Relaxed surfaces of TlNb6Te8 (P-3)

Miller indices refer to the conventional cell with roughly a = 10.8 Å, c = 3.7 Å. A slab's termination, or an adsorbate's site, needn't be the most stable one. Unless it was free, the lattice is the bulk crystal's, which may come from another functional.

A (10-10) slab with Nb4Te6 beyond the crystal's formula (Nb10Te14Tl), relaxed in r2SCAN:
25
Lattice="3.6771 0 0 0 10.839 0 0 0 28.4005" pbc="T T F"
Te 0.937 8.72 7.375
Te 2.776 5.425 7.775
Te 2.773 1.371 7.967
Nb 0.933 3.37 8.638
Nb 2.777 9.395 9.351
Nb 0.935 6.953 9.496
Nb 2.784 2.308 10.639
Te 0.935 0.07 11.05
Te 0.962 4.369 11.174
Te 2.769 7.647 11.508
Nb 2.768 10.196 13.236
Te 2.745 2.105 13.667
Tl 0 5.419 14.2
Te 0.932 8.734 14.734
Nb 0.909 0.643 15.165
Te 0.908 3.192 16.892
Te 2.715 6.47 17.227
Te 2.742 10.769 17.35
Nb 0.893 8.531 17.762
Nb 2.743 3.886 18.904
Nb 0.9 1.444 19.05
Nb 2.744 7.469 19.762
Te 0.905 9.468 20.433
Te 0.901 5.414 20.626
Te 2.74 2.119 21.025

A (10-10) slab with Nb2Te4Tl beyond the crystal's formula (Nb20Te28Tl4), relaxed in r2SCAN:
52
Lattice="7.3541 0 0 0 10.839 0 0 0 33.5537" pbc="T T F"
Tl 6.454 10.338 7.956
Te 0.965 8.705 9.934
Te 4.586 8.704 9.932
Te 6.453 5.398 10.342
Te 2.775 5.441 10.364
Te 2.773 1.353 10.533
Te 6.449 1.44 10.536
Nb 0.984 3.377 11.221
Nb 4.56 3.377 11.221
Nb 2.779 9.403 11.91
Nb 6.452 9.352 11.914
Nb 0.869 6.968 12.077
Nb 4.676 6.967 12.076
Nb 2.783 2.316 13.208
Nb 6.461 2.319 13.23
Te 0.927 0.064 13.62
Te 4.621 0.064 13.622
Te 4.642 4.376 13.75
Te 0.956 4.376 13.751
Te 2.768 7.644 14.044
Te 6.444 7.649 14.111
Nb 2.763 10.19 15.815
Nb 6.449 10.203 15.82
Te 2.746 2.1 16.243
Te 6.422 2.113 16.239
Tl 0 5.419 16.777
Tl 3.677 5.419 16.777
Te 0.932 8.726 17.314
Te 4.608 8.739 17.311
Nb 0.905 0.636 17.733
Nb 4.591 0.649 17.739
Te 0.91 3.19 19.442
Te 4.586 3.195 19.51
Te 2.712 6.463 19.804
Te 6.398 6.463 19.802
Te 2.734 10.775 19.931
Te 6.428 10.775 19.934
Nb 0.893 8.52 20.324
Nb 4.571 8.523 20.345
Nb 2.679 3.872 21.478
Nb 6.485 3.871 21.477
Nb 4.576 1.436 21.644
Nb 0.902 1.487 21.64
Nb 2.794 7.462 22.332
Nb 6.37 7.462 22.332
Te 0.905 9.399 23.018
Te 4.581 9.486 23.02
Te 0.901 5.441 23.212
Te 4.579 5.398 23.19
Te 2.768 2.135 23.622
Te 6.389 2.134 23.62
Tl 0.9 0.501 25.597

A (10-10) slab with Nb2Te6Tl beyond the crystal's formula (Nb20Te30Tl4), relaxed in r2SCAN:
54
Lattice="3.6771 0 0 0 21.678 0 0 0 33.5537" pbc="T T F"
Tl 2.764 1.302 7.324
Te 0.926 3.716 8.128
Te 0.933 8.77 10.001
Te 0.93 19.522 9.951
Te 2.767 5.542 10.421
Te 2.772 16.235 10.355
Te 2.765 1.226 10.592
Te 2.769 12.193 10.567
Nb 0.926 3.317 11.047
Nb 0.93 14.189 11.232
Nb 2.769 20.192 11.931
Nb 2.773 9.406 11.977
Nb 0.928 6.98 12.126
Nb 0.929 17.759 12.08
Nb 2.769 2.271 13.166
Nb 2.783 13.137 13.236
Te 0.927 0.046 13.617
Te 0.94 4.332 13.634
Te 0.934 10.909 13.666
Te 0.961 15.196 13.764
Te 2.76 7.642 14.148
Te 2.763 18.451 14.094
Nb 2.77 10.186 15.845
Nb 2.762 21.034 15.789
Te 2.74 2.109 16.195
Te 2.75 12.939 16.261
Tl 0 5.419 16.777
Tl 0 16.258 16.777
Te 0.927 19.578 17.293
Te 0.937 8.73 17.359
Nb 0.907 0.653 17.709
Nb 0.915 11.483 17.764
Te 0.917 3.197 19.405
Te 0.914 14.066 19.46
Te 2.716 17.321 19.79
Te 2.737 6.507 19.919
Te 2.75 10.793 19.936
Te 2.743 21.608 19.887
Nb 0.894 19.38 20.318
Nb 0.908 8.568 20.387
Nb 2.749 3.859 21.428
Nb 2.748 14.758 21.474
Nb 0.904 1.433 21.576
Nb 0.908 12.325 21.623
Nb 2.747 18.327 22.322
Nb 2.751 7.522 22.506
Te 0.912 9.613 22.962
Te 0.908 20.324 22.986
Te 0.91 5.297 23.133
Te 0.905 16.282 23.199
Te 2.744 2.069 23.553
Te 2.747 12.994 23.603
Te 2.751 7.123 25.425
Tl 0.913 9.537 26.229
